Relaxed point defects in BaSiO3 (R-3m)

Each is one defect in a periodic cell, named by the atoms that it adds and removes. Nearby atoms may have rearranged, and its site needn't be the most stable one. Unless it was free, the lattice is the bulk crystal's, which may come from another functional.

Pt in place of one Si atom (Ba18O54PtSi17), loosely relaxed in r2SCAN:
90
Lattice="-2.7759 -8.0134 6.6555 -8.3278 1.6027 6.6555 -8.3278 -1.6027 -6.6555" pbc="T T T"
O -9.927 -2.516 -4.496
Ba -8.321 -1.599 -2.409
O -9.948 -3.896 -2.189
O -6.712 -3.895 -2.191
O -11.129 -1.854 -2.194
O -5.526 -1.851 -2.196
Si -11.165 -3.244 -0.969
Si -5.497 -3.242 -0.965
Ba -11.095 -9.608 0.006
O -9.714 -7.215 -0.015
O -11.154 -4.875 -0.048
Ba -8.331 -4.814 -0.033
O -9.946 -2.536 0.002
O -6.717 -2.523 -0.007
O -15.285 -2.4 0.038
O -12.574 -2.417 -0.041
O -4.083 -2.409 -0.038
Si -11.113 -6.411 0.909
Si -13.886 -1.615 0.927
Pt -8.329 -1.605 0.945
Si -2.768 -1.61 0.925
O -11.102 -7.772 2.142
O -12.284 -5.738 2.142
O -9.933 -5.721 2.13
O -6.718 -5.725 2.14
O -12.695 -0.934 2.135
O -3.957 -0.931 2.134
O -15.479 -5.742 2.164
O -13.88 -2.963 2.159
O -2.774 -2.961 2.157
O -15.053 -0.916 2.158
O -8.33 -3.014 2.315
O -9.552 -0.899 2.313
O -7.106 -0.897 2.311
Ba -13.889 -8.017 2.375
Ba -8.324 -8.014 2.369
Ba -16.653 -3.205 2.428
Ba -11.14 -3.224 2.394
Ba -5.523 -3.222 2.391
Si -11.101 -6.414 3.296
Si -5.55 -6.411 3.309
Si -13.878 -1.598 3.308
Si -2.777 -1.599 3.305
Si -8.328 -1.603 3.464
Ba -13.885 -4.812 4.243
Ba -8.32 -4.833 4.289
Ba -2.77 -4.815 4.256
Ba -11.123 0.014 4.282
Ba -5.536 0.02 4.285
O -15.478 -7.094 4.486
O -12.283 -7.073 4.452
O -9.92 -7.068 4.452
O -6.729 -7.095 4.475
O -4.377 -7.095 4.476
O -16.653 -5.056 4.49
O -5.552 -5.058 4.482
O -11.103 -5.036 4.47
O -12.686 -2.29 4.476
O -3.974 -2.291 4.469
O -9.504 -2.282 4.568
O -7.144 -2.279 4.563
O -8.326 -0.236 4.557
Si -16.657 -6.412 5.712
Si -5.543 -6.414 5.705
Si -11.111 -6.348 5.682
Si -8.321 -1.593 5.808
O -16.658 -8.011 6.646
Ba -13.887 -8.015 6.625
Ba -8.325 -8.013 6.627
O -5.548 -8.015 6.639
O -11.095 -7.763 6.643
O -15.276 -5.616 6.644
O -12.506 -5.561 6.62
O -6.937 -5.616 6.647
O -4.176 -5.634 6.645
O -9.677 -5.538 6.623
O -13.842 -3.245 6.625
Ba -11.084 -3.194 6.669
O -8.313 -3.182 6.703
Ba -5.568 -3.223 6.668
O -9.688 -0.795 6.696
Si -13.859 -4.797 7.564
Si -8.334 -4.802 7.593
O -13.867 -6.162 8.793
O -8.337 -6.17 8.806
O -12.691 -4.124 8.817
O -9.504 -4.127 8.828
Ba -11.099 -6.378 9.047
Si -8.327 -4.813 9.98
O -9.503 -5.491 11.14

Pt in place of one Si atom (Ba18O54PtSi17, charge +2), loosely relaxed in r2SCAN:
90
Lattice="-2.7759 -8.0134 6.6555 -8.3278 1.6027 6.6555 -8.3278 -1.6027 -6.6555" pbc="T T T"
Ba -8.328 -1.598 -6.633
O -9.929 -2.517 -4.513
Ba -8.342 -1.618 -2.455
O -9.931 -3.899 -2.185
O -6.711 -3.894 -2.161
O -11.113 -1.861 -2.21
O -5.546 -1.862 -2.14
Si -11.141 -3.271 -0.968
Si -5.485 -3.29 -0.947
O -9.737 -7.22 0.013
O -11.134 -4.89 -0.022
Ba -8.322 -4.859 -0.027
Ba -13.886 -4.844 0.041
O -9.946 -2.534 0.02
O -12.584 -2.421 -0.044
O -4.059 -2.41 -0.043
O -13.925 -0.011 -0.015
Ba -5.53 -0.021 -0.009
O -2.792 -0.012 -0.013
O -6.644 -2.678 0.16
Si -11.11 -6.427 0.934
Pt -8.262 -1.717 0.883
Si -13.884 -1.622 0.939
Si -2.782 -1.603 0.925
O -9.391 -0.201 1.341
O -3.959 -0.94 2.143
O -11.115 -7.788 2.197
O -9.927 -5.76 2.2
O -15.481 -5.725 2.16
O -12.278 -5.739 2.154
O -6.716 -5.735 2.154
O -13.882 -2.956 2.167
O -2.756 -2.961 2.155
O -15.042 -0.918 2.174
O -12.677 -0.933 2.152
O -8.369 -3.006 2.344
O -7.129 -0.96 2.292
Ba -13.901 -8.011 2.36
Ba -8.311 -8.031 2.382
Ba -5.443 -3.288 2.431
Ba -16.656 -3.205 2.443
Ba -11.153 -3.247 2.37
Si -16.658 -6.384 3.327
Si -11.136 -6.425 3.321
Si -5.553 -6.435 3.323
Si -13.87 -1.594 3.329
Si -2.768 -1.604 3.305
Si -8.082 -1.749 3.54
Ba -13.914 -4.784 4.231
Ba -8.309 -4.895 4.303
Ba -2.787 -4.804 4.286
Ba -11.098 -0.003 4.265
Ba -5.516 0.012 4.267
O -11.104 -4.965 4.44
O -15.509 -7.075 4.451
O -6.729 -7.128 4.488
O -4.377 -7.126 4.5
O -12.32 -7.004 4.49
O -5.557 -5.093 4.509
O -16.676 -5.037 4.505
O -12.674 -2.292 4.483
O -9.431 -2.292 4.466
O -3.951 -2.3 4.486
O -8.259 -0.3 4.456
O -10.019 -7.091 4.643
O -7.006 -2.375 4.606
Si -16.702 -6.392 5.723
Si -5.534 -6.436 5.714
Si -11.159 -6.14 5.678
Si -8.326 -1.592 5.856
Ba -14.049 -8.021 6.378
O -15.305 -5.63 6.647
O -12.483 -5.573 6.642
O -13.804 -3.314 6.613
O -9.68 -0.798 6.648
O -4.187 -5.652 6.678
O -9.769 -5.553 6.664
O -6.991 -5.622 6.651
Ba -11.081 -3.161 6.712
O -8.344 -3.182 6.679
O -6.985 -0.808 6.692
O -11.331 -7.866 6.78
Si -13.862 -4.813 7.586
Si -8.329 -4.793 7.604
O -13.866 -6.17 8.799
O -8.358 -6.15 8.807
O -12.686 -4.137 8.839
O -9.497 -4.095 8.831
Ba -11.049 -6.25 9.17
O -9.516 -5.467 11.162

Pt in place of one Si atom (Ba18O54PtSi17, charge -2, atomic moments summing to 1.9 μB), loosely relaxed in r2SCAN:
90
Lattice="-2.7759 -8.0134 6.6555 -8.3278 1.6027 6.6555 -8.3278 -1.6027 -6.6555" pbc="T T T"
O -9.919 -2.511 -4.495
Ba -8.323 -1.595 -2.41
O -9.958 -3.906 -2.207
O -6.708 -3.897 -2.209
O -11.143 -1.86 -2.215
O -5.514 -1.852 -2.227
Si -11.222 -3.276 -0.996
Si -5.451 -3.273 -0.988
O -11.202 -4.96 -0.097
O -12.661 -2.424 -0.074
O -3.999 -2.408 -0.071
O -9.717 -7.22 -0.025
Ba -8.336 -4.752 0.018
O -10.122 -2.639 0.039
O -6.551 -2.592 0.022
Ba -11.068 -0.039 0.018
Ba -5.593 -0.022 0.007
O -15.298 -2.384 0.056
Pt -8.339 -1.616 0.752
Si -11.129 -6.42 0.885
Si -13.902 -1.629 0.909
Si -2.755 -1.618 0.905
O -11.107 -7.782 2.127
O -12.296 -5.745 2.131
O -9.947 -5.726 2.106
O -6.71 -5.725 2.129
O -12.706 -0.941 2.114
O -3.946 -0.936 2.117
O -15.473 -5.737 2.168
O -13.89 -2.967 2.161
O -2.765 -2.965 2.158
O -15.062 -0.91 2.155
Ba -13.897 -8.023 2.37
Ba -8.311 -8.005 2.36
Ba -16.653 -3.204 2.405
Ba -11.087 -3.195 2.401
Ba -5.577 -3.193 2.396
O -8.332 -3.078 2.405
O -9.604 -0.876 2.392
O -7.059 -0.873 2.387
Si -11.105 -6.417 3.271
Si -5.543 -6.409 3.299
Si -13.88 -1.594 3.291
Si -2.776 -1.601 3.289
Si -8.328 -1.603 3.353
Ba -13.892 -4.814 4.231
Ba -2.78 -4.829 4.229
Ba -8.31 -4.811 4.292
Ba -11.098 0.016 4.279
Ba -5.563 0.018 4.277
O -12.29 -7.065 4.426
O -9.923 -7.054 4.416
O -11.11 -5.017 4.449
O -3.995 -2.305 4.447
O -15.475 -7.091 4.478
O -6.728 -7.094 4.462
O -4.376 -7.096 4.469
O -5.547 -5.061 4.479
O -16.653 -5.048 4.486
O -12.672 -2.303 4.457
O -9.503 -2.278 4.605
O -7.14 -2.273 4.596
O -8.325 -0.227 4.58
Si -16.647 -6.405 5.715
Si -5.551 -6.425 5.704
Si -11.127 -6.296 5.654
Si -8.318 -1.581 5.745
O -16.665 -7.99 6.645
O -5.542 -8.003 6.638
O -4.186 -5.66 6.643
O -15.295 -5.622 6.64
O -12.536 -5.518 6.587
O -9.631 -5.468 6.599
O -13.818 -3.291 6.594
O -11.082 -7.588 6.662
O -6.913 -5.626 6.652
Ba -11.061 -3.183 6.68
O -8.297 -3.173 6.73
Ba -5.588 -3.227 6.66
O -9.673 -0.781 6.718
Si -13.845 -4.788 7.549
Si -8.339 -4.782 7.585
O -13.864 -6.155 8.778
O -8.334 -6.155 8.798
O -12.685 -4.122 8.816
O -9.503 -4.116 8.838
Ba -11.099 -6.44 9.048
Si -8.329 -4.809 9.979
O -9.501 -5.484 11.135
Ba -11.099 -6.409 13.298

Pt in place of one Si atom (Ba18O54PtSi17, charge -4), loosely relaxed in r2SCAN:
90
Lattice="-2.7759 -8.0134 6.6555 -8.3278 1.6027 6.6555 -8.3278 -1.6027 -6.6555" pbc="T T T"
O -9.946 -2.512 -4.509
Ba -8.322 -1.567 -2.611
O -10.002 -3.897 -2.187
O -6.669 -3.871 -2.183
O -11.177 -1.858 -2.229
O -5.474 -1.839 -2.246
Si -11.259 -3.243 -0.996
Si -5.417 -3.235 -0.975
O -11.218 -4.969 -0.095
O -12.727 -2.436 -0.099
O -3.922 -2.41 -0.099
O -9.732 -7.246 -0.016
Ba -8.353 -4.885 0.039
O -10.305 -2.558 0.12
O -6.345 -2.459 0.108
O -15.309 -2.356 0.079
Pt -8.328 -2.125 0.089
Ba -10.928 -0.065 0.088
Ba -5.713 -0.012 0.057
Si -11.162 -6.406 0.885
Si -13.899 -1.632 0.9
Si -2.754 -1.613 0.894
O -11.128 -7.737 2.1
O -12.31 -5.716 2.148
O -9.96 -5.713 2.111
O -6.705 -5.734 2.139
O -12.69 -0.952 2.105
O -15.031 -0.908 2.138
O -3.959 -0.947 2.107
O -15.464 -5.723 2.198
O -13.885 -2.97 2.18
O -2.771 -2.973 2.174
Ba -13.917 -8.019 2.379
Ba -8.297 -7.998 2.372
Ba -16.653 -3.179 2.401
Ba -5.631 -3.173 2.431
O -9.628 -0.856 2.412
O -7.021 -0.847 2.407
Ba -11.031 -3.168 2.458
O -8.33 -3.134 2.505
Si -8.32 -1.593 3.146
Si -16.654 -6.4 3.344
Si -11.109 -6.386 3.277
Si -5.538 -6.405 3.316
Si -13.854 -1.59 3.296
Si -2.801 -1.607 3.287
Ba -2.788 -4.828 4.248
Ba -13.885 -4.79 4.259
Ba -11.061 0.021 4.292
Ba -5.586 0.017 4.292
O -12.3 -7.032 4.422
O -9.93 -7.028 4.405
Ba -8.303 -4.781 4.352
O -15.467 -7.085 4.485
O -6.728 -7.089 4.467
O -4.376 -7.085 4.486
O -5.552 -5.059 4.495
O -16.642 -5.047 4.507
O -11.11 -5 4.48
O -12.65 -2.295 4.476
O -4.02 -2.305 4.456
O -7.119 -2.251 4.639
O -8.323 -0.167 4.599
O -9.525 -2.262 4.664
Si -16.619 -6.439 5.738
Si -5.574 -6.427 5.728
Si -11.151 -6.285 5.667
Si -8.317 -1.534 5.663
O -12.56 -5.453 6.58
O -9.602 -5.42 6.625
O -13.832 -3.256 6.624
O -16.653 -7.976 6.657
O -5.545 -7.979 6.652
O -11.093 -7.492 6.706
O -15.277 -5.65 6.653
O -6.891 -5.634 6.681
O -4.198 -5.65 6.655
Ba -11.037 -3.162 6.709
Ba -5.611 -3.214 6.67
O -9.654 -0.752 6.745
O -8.277 -3.184 6.774
Si -13.825 -4.765 7.563
Si -8.342 -4.75 7.601
O -13.85 -6.145 8.792
O -8.33 -6.129 8.813
O -12.681 -4.108 8.84
O -9.5 -4.093 8.878
Ba -11.095 -6.483 9.044
O -9.491 -5.48 11.15
Ba -11.101 -6.405 13.284

Pt in place of one Si atom (Ba18O54PtSi17, charge -3, atomic moments summing to 0.9 μB), loosely relaxed in r2SCAN:
90
Lattice="-2.7759 -8.0134 6.6555 -8.3278 1.6027 6.6555 -8.3278 -1.6027 -6.6555" pbc="T T T"
O -9.911 -2.515 -4.487
Ba -8.287 -1.618 -2.515
O -5.492 -1.856 -2.25
O -9.956 -3.932 -2.198
O -6.688 -3.912 -2.229
O -11.119 -1.891 -2.163
Si -11.224 -3.321 -0.972
Si -5.456 -3.257 -0.99
O -11.264 -5.019 -0.113
O -12.648 -2.432 -0.067
O -3.983 -2.395 -0.064
O -9.731 -7.218 -0.021
O -6.557 -2.596 -0.005
O -15.274 -2.382 0.04
Ba -8.285 -4.672 0.09
Ba -5.618 -0.094 0.074
O -10.121 -2.886 0.158
Pt -8.822 -1.333 0.274
Si -11.143 -6.426 0.896
Si -13.903 -1.655 0.904
Si -2.743 -1.616 0.908
O -11.108 -7.786 2.139
O -9.962 -5.731 2.11
O -6.693 -5.726 2.145
O -12.698 -0.951 2.106
O -15.045 -0.93 2.136
O -3.928 -0.932 2.144
O -12.306 -5.76 2.168
O -15.466 -5.729 2.172
O -13.873 -2.983 2.162
O -2.758 -2.965 2.162
O -9.574 -0.883 2.342
Ba -13.898 -8.028 2.392
Ba -8.308 -7.996 2.372
Ba -16.648 -3.208 2.378
Ba -5.605 -3.169 2.357
O -8.302 -3.125 2.412
O -6.988 -0.86 2.404
Ba -11.05 -3.192 2.471
Si -8.257 -1.635 3.177
Si -11.099 -6.421 3.298
Si -5.539 -6.409 3.321
Si -13.861 -1.605 3.286
Si -2.769 -1.614 3.308
Ba -2.785 -4.825 4.235
Ba -13.887 -4.81 4.255
Ba -8.291 -4.795 4.296
Ba -11.067 -0.002 4.273
Ba -5.569 0.009 4.29
O -9.9 -7.048 4.424
O -15.482 -7.075 4.471
O -12.253 -7.077 4.487
O -6.722 -7.102 4.472
O -4.375 -7.102 4.488
O -5.541 -5.067 4.497
O -16.661 -5.036 4.483
O -11.104 -5.018 4.469
O -12.662 -2.302 4.474
O -3.994 -2.319 4.452
O -9.52 -2.281 4.6
O -7.128 -2.277 4.588
O -8.326 -0.211 4.572
Si -16.686 -6.363 5.721
Si -5.561 -6.437 5.727
Si -11.072 -6.278 5.689
Si -8.323 -1.581 5.659
O -16.699 -7.968 6.646
Ba -14.014 -7.957 6.605
O -15.326 -5.59 6.646
O -12.52 -5.531 6.613
O -9.613 -5.405 6.576
O -13.79 -3.308 6.605
Ba -8.32 1.589 6.635
O -5.543 -8.006 6.656
O -4.203 -5.688 6.676
O -6.907 -5.639 6.67
Ba -11.047 -3.16 6.689
O -8.283 -3.17 6.727
Ba -5.605 -3.233 6.657
O -9.671 -0.767 6.714
O -10.855 -7.47 6.792
Si -13.814 -4.775 7.572
Si -8.337 -4.773 7.576
O -13.862 -6.154 8.787
O -8.335 -6.139 8.8
O -12.672 -4.126 8.839
O -9.5 -4.105 8.838
Ba -11.087 -6.462 9.102
Si -8.329 -4.797 9.976
O -9.506 -5.466 11.137

Pt in place of one Si atom (Ba18O54PtSi17, charge -1, atomic moments summing to 1 μB), loosely relaxed in r2SCAN:
90
Lattice="-2.7759 -8.0134 6.6555 -8.3278 1.6027 6.6555 -8.3278 -1.6027 -6.6555" pbc="T T T"
O -9.93 -2.504 -4.499
Ba -8.325 -1.588 -2.401
O -9.955 -3.902 -2.209
O -6.713 -3.894 -2.211
O -11.139 -1.854 -2.211
O -5.517 -1.848 -2.218
Si -11.177 -3.251 -0.989
Si -5.493 -3.245 -0.98
O -11.169 -4.9 -0.072
O -12.594 -2.417 -0.06
O -4.066 -2.394 -0.058
O -9.718 -7.218 -0.024
Ba -8.335 -4.804 -0.007
O -9.995 -2.574 -0.012
O -6.677 -2.533 -0.029
O -15.285 -2.372 0.036
Ba -11.074 -0.009 -0.025
Si -11.124 -6.417 0.888
Pt -8.336 -1.675 0.885
Si -13.885 -1.613 0.909
Si -2.77 -1.599 0.906
O -11.11 -7.782 2.128
O -12.292 -5.741 2.125
O -9.946 -5.731 2.107
O -6.706 -5.739 2.128
O -13.883 -2.96 2.148
O -2.775 -2.954 2.145
O -12.694 -0.935 2.12
O -3.96 -0.928 2.121
O -15.481 -5.739 2.165
O -15.052 -0.905 2.152
O -9.563 -0.961 2.306
O -7.101 -0.956 2.298
Ba -13.896 -8.015 2.368
Ba -8.318 -8.01 2.361
Ba -16.656 -3.192 2.414
Ba -11.113 -3.224 2.386
Ba -5.548 -3.227 2.387
O -8.328 -3.144 2.487
Si -11.107 -6.419 3.275
Si -5.537 -6.421 3.298
Si -13.877 -1.594 3.292
Si -2.78 -1.596 3.29
Si -8.328 -1.669 3.426
Ba -13.897 -4.804 4.229
Ba -2.777 -4.818 4.24
Ba -8.304 -4.862 4.336
Ba -11.097 0.004 4.264
Ba -5.554 0.009 4.272
O -12.298 -7.056 4.425
O -9.927 -7.056 4.423
O -15.477 -7.094 4.479
O -6.719 -7.108 4.462
O -4.371 -7.104 4.47
O -16.655 -5.054 4.49
O -5.544 -5.069 4.474
O -11.109 -5.02 4.452
O -12.685 -2.291 4.465
O -3.981 -2.294 4.454
O -8.324 -0.248 4.533
O -9.507 -2.28 4.613
O -7.132 -2.273 4.601
Si -16.648 -6.413 5.713
Si -5.546 -6.422 5.701
Si -11.132 -6.3 5.659
Si -8.316 -1.58 5.784
Ba -19.422 -8.008 6.646
O -16.652 -8.003 6.641
Ba -8.367 -8.004 6.628
O -5.549 -8.008 6.634
O -15.287 -5.617 6.638
O -4.173 -5.643 6.634
O -12.547 -5.493 6.579
O -9.643 -5.463 6.613
O -13.847 -3.232 6.619
O -11.099 -7.593 6.657
O -6.913 -5.624 6.654
Ba -11.074 -3.169 6.681
Ba -5.578 -3.223 6.659
O -8.3 -3.149 6.736
O -9.683 -0.766 6.697
Si -13.85 -4.786 7.551
Si -8.342 -4.775 7.59
O -13.854 -6.169 8.777
O -8.344 -6.161 8.8
O -12.681 -4.127 8.814
O -9.508 -4.119 8.841
Ba -11.102 -6.424 9.037
Si -8.331 -4.811 9.981
O -9.502 -5.491 11.139

Pt in place of one Si atom (Ba18O54PtSi17, charge +1, atomic moments summing to 0.9 μB), loosely relaxed in r2SCAN:
90
Lattice="-2.7759 -8.0134 6.6555 -8.3278 1.6027 6.6555 -8.3278 -1.6027 -6.6555" pbc="T T T"
O -9.926 -2.515 -4.495
Ba -8.331 -1.599 -2.412
O -9.949 -3.897 -2.189
O -6.708 -3.893 -2.189
O -11.131 -1.857 -2.193
O -5.533 -1.862 -2.194
Si -5.486 -3.251 -0.958
Si -11.166 -3.246 -0.968
Ba -11.1 -9.609 0.001
O -9.714 -7.214 -0.012
O -11.152 -4.872 -0.044
Ba -8.336 -4.818 -0.03
O -9.938 -2.533 -0.002
O -6.725 -2.51 -0.021
O -15.286 -2.4 0.038
O -12.569 -2.417 -0.034
O -4.092 -2.411 -0.039
O -2.772 -0.004 -0.017
Si -11.118 -6.411 0.905
Si -13.887 -1.617 0.919
Pt -8.325 -1.602 0.942
Si -2.765 -1.607 0.923
O -11.1 -7.767 2.145
O -12.286 -5.736 2.143
O -9.936 -5.723 2.136
O -6.717 -5.727 2.14
O -12.697 -0.937 2.142
O -3.955 -0.932 2.133
O -15.478 -5.741 2.165
O -13.88 -2.963 2.159
O -2.772 -2.959 2.155
O -15.046 -0.918 2.161
O -8.328 -3.012 2.306
O -9.548 -0.901 2.303
O -7.104 -0.897 2.307
Ba -13.891 -8.02 2.374
Ba -8.323 -8.007 2.366
Ba -16.664 -3.207 2.421
Ba -11.13 -3.225 2.39
Ba -5.521 -3.224 2.397
Si -11.109 -6.408 3.295
Si -5.549 -6.412 3.31
Si -13.875 -1.607 3.306
Si -2.778 -1.601 3.305
Si -8.325 -1.602 3.462
Ba -13.884 -4.819 4.244
Ba -8.312 -4.831 4.291
Ba -2.776 -4.813 4.254
Ba -11.11 0.023 4.286
Ba -5.532 0.016 4.287
O -15.482 -7.094 4.487
O -12.281 -7.071 4.456
O -9.931 -7.066 4.456
O -6.732 -7.094 4.474
O -4.379 -7.094 4.478
O -16.656 -5.056 4.491
O -5.554 -5.06 4.483
O -11.103 -5.034 4.471
O -12.684 -2.291 4.475
O -3.975 -2.292 4.47
O -9.504 -2.282 4.562
O -7.146 -2.28 4.56
O -8.327 -0.237 4.554
Si -16.658 -6.411 5.717
Si -5.542 -6.415 5.707
Si -11.113 -6.337 5.689
Si -8.323 -1.594 5.807
Ba -13.888 -8.016 6.622
Ba -8.317 -8.006 6.635
O -11.085 -7.774 6.634
O -15.273 -5.615 6.644
O -12.502 -5.564 6.622
O -6.938 -5.615 6.648
O -4.175 -5.633 6.646
O -9.681 -5.542 6.624
O -13.845 -3.239 6.624
O -16.656 -8.012 6.65
Ba -11.081 -3.193 6.677
O -8.315 -3.182 6.701
Ba -5.567 -3.224 6.663
O -9.692 -0.795 6.692
Si -13.862 -4.8 7.567
Si -8.331 -4.799 7.591
O -13.868 -6.162 8.793
O -8.335 -6.166 8.807
O -12.694 -4.125 8.814
O -9.501 -4.127 8.827
Ba -11.104 -6.379 9.052
Si -8.328 -4.811 9.98
O -9.501 -5.489 11.143
